Relaxed structures from a DFT study of BH adsorbed on Mo(321)

They can include metastable forms and reference structures, such as a clean host or a free molecule. Learned potentials proposed many of the starting structures, and made any amorphous part.

A slab (BHMo66), relaxed in rev-vdW-DF2 with the first 30 atoms held:
68
Lattice="9.9571 0 0 -1.9914 11.1768 0 0 0 22.5" pbc="T T F"
Mo 0 0 6
Mo 7.966 1.863 6
Mo 5.974 3.726 6
Mo 3.983 5.588 6
Mo 1.991 7.451 6
Mo 0 9.314 6
Mo 2.987 0.532 6.841
Mo 0.996 2.395 6.841
Mo 8.961 4.258 6.841
Mo 6.97 6.121 6.841
Mo 4.978 7.983 6.841
Mo 2.987 9.846 6.841
Mo 5.974 1.065 7.683
Mo 3.983 2.927 7.683
Mo 1.991 4.79 7.683
Mo 0 6.653 7.683
Mo 7.966 8.516 7.683
Mo 5.974 10.379 7.683
Mo 8.961 1.597 8.525
Mo 6.97 3.46 8.525
Mo 4.978 5.322 8.525
Mo 2.987 7.185 8.525
Mo 0.996 9.048 8.525
Mo -0.996 10.911 8.525
Mo 3.983 0.266 9.366
Mo 1.991 2.129 9.366
Mo 0 3.992 9.366
Mo 7.966 5.854 9.366
Mo 5.974 7.717 9.366
Mo 3.983 9.58 9.366
Mo 6.986 0.787 10.211
Mo 4.987 2.654 10.183
Mo 3.004 4.515 10.221
Mo 1.014 6.386 10.217
Mo -0.973 8.237 10.221
Mo 6.992 10.099 10.218
Mo 0.046 1.309 11.069
Mo 8.005 3.161 11.067
Mo 6.014 5.037 11.066
Mo 4.021 6.899 11.071
Mo 2.033 8.761 11.078
Mo 0.044 10.617 11.071
Mo 3.018 1.85 11.904
Mo 1.042 3.718 11.89
Mo -0.963 5.547 11.924
Mo 7.006 7.414 11.918
Mo 5.012 9.287 11.922
Mo 3.031 11.16 11.904
Mo 5.944 2.409 12.686
Mo 8.034 0.492 12.762
Mo 3.993 4.271 12.76
Mo 2.006 6.128 12.78
Mo 0.022 7.968 12.774
Mo 8.002 9.822 12.786
Mo 0.986 1.085 13.483
Mo 8.907 2.894 13.536
Mo 6.927 4.787 13.535
Mo 4.953 6.656 13.485
Mo 2.957 8.549 13.492
Mo 1.003 10.404 13.495
Mo 3.941 1.612 14.225
Mo 1.955 3.442 14.211
Mo -0.034 5.29 14.232
Mo 7.945 7.139 14.229
Mo 5.942 9.019 14.233
Mo 4.05 10.998 14.285
B 7.119 1.82 14.484
H 6.819 1.245 15.578

A slab (BHMo66), relaxed in rev-vdW-DF2 with the first 30 atoms held:
68
Lattice="9.9571 0 0 -1.9914 11.1768 0 0 0 22.5" pbc="T T F"
Mo 0 0 6
Mo 7.966 1.863 6
Mo 5.974 3.726 6
Mo 3.983 5.588 6
Mo 1.991 7.451 6
Mo 0 9.314 6
Mo 2.987 0.532 6.841
Mo 0.996 2.395 6.841
Mo 8.961 4.258 6.841
Mo 6.97 6.121 6.841
Mo 4.978 7.983 6.841
Mo 2.987 9.846 6.841
Mo 5.974 1.065 7.683
Mo 3.983 2.927 7.683
Mo 1.991 4.79 7.683
Mo 0 6.653 7.683
Mo 7.966 8.516 7.683
Mo 5.974 10.379 7.683
Mo 8.961 1.597 8.525
Mo 6.97 3.46 8.525
Mo 4.978 5.322 8.525
Mo 2.987 7.185 8.525
Mo 0.996 9.048 8.525
Mo -0.996 10.911 8.525
Mo 3.983 0.266 9.366
Mo 1.991 2.129 9.366
Mo 0 3.992 9.366
Mo 7.966 5.854 9.366
Mo 5.974 7.717 9.366
Mo 3.983 9.58 9.366
Mo 6.992 0.789 10.215
Mo 4.99 2.646 10.21
Mo 3.007 4.518 10.206
Mo 1.015 6.377 10.219
Mo -0.973 8.242 10.221
Mo 6.995 10.104 10.22
Mo 7.987 3.171 11.024
Mo 0.042 1.312 11.092
Mo 6.014 5.03 11.065
Mo 4.019 6.892 11.072
Mo 2.028 8.754 11.07
Mo 0.033 10.629 11.081
Mo 3.028 1.848 11.914
Mo 1.044 3.714 11.9
Mo -0.967 5.557 11.911
Mo 7.014 7.43 11.908
Mo 5.017 9.284 11.903
Mo 3.024 11.145 11.902
Mo 7.99 0.511 12.753
Mo 6.009 2.368 12.757
Mo 4.045 4.246 12.751
Mo 2.009 6.1 12.77
Mo 0.024 7.956 12.781
Mo 7.991 9.837 12.782
Mo 0.956 1.11 13.546
Mo 8.905 2.925 13.53
Mo 6.952 4.819 13.476
Mo 4.944 6.676 13.491
Mo 2.948 8.529 13.488
Mo 0.965 10.403 13.481
Mo 3.999 1.579 14.225
Mo -0.061 5.271 14.243
Mo 7.952 7.162 14.239
Mo 5.952 9.003 14.223
Mo 3.972 10.868 14.211
Mo 2.096 3.483 14.274
B 0.279 2.893 15.178
H 1.127 2.926 16.096
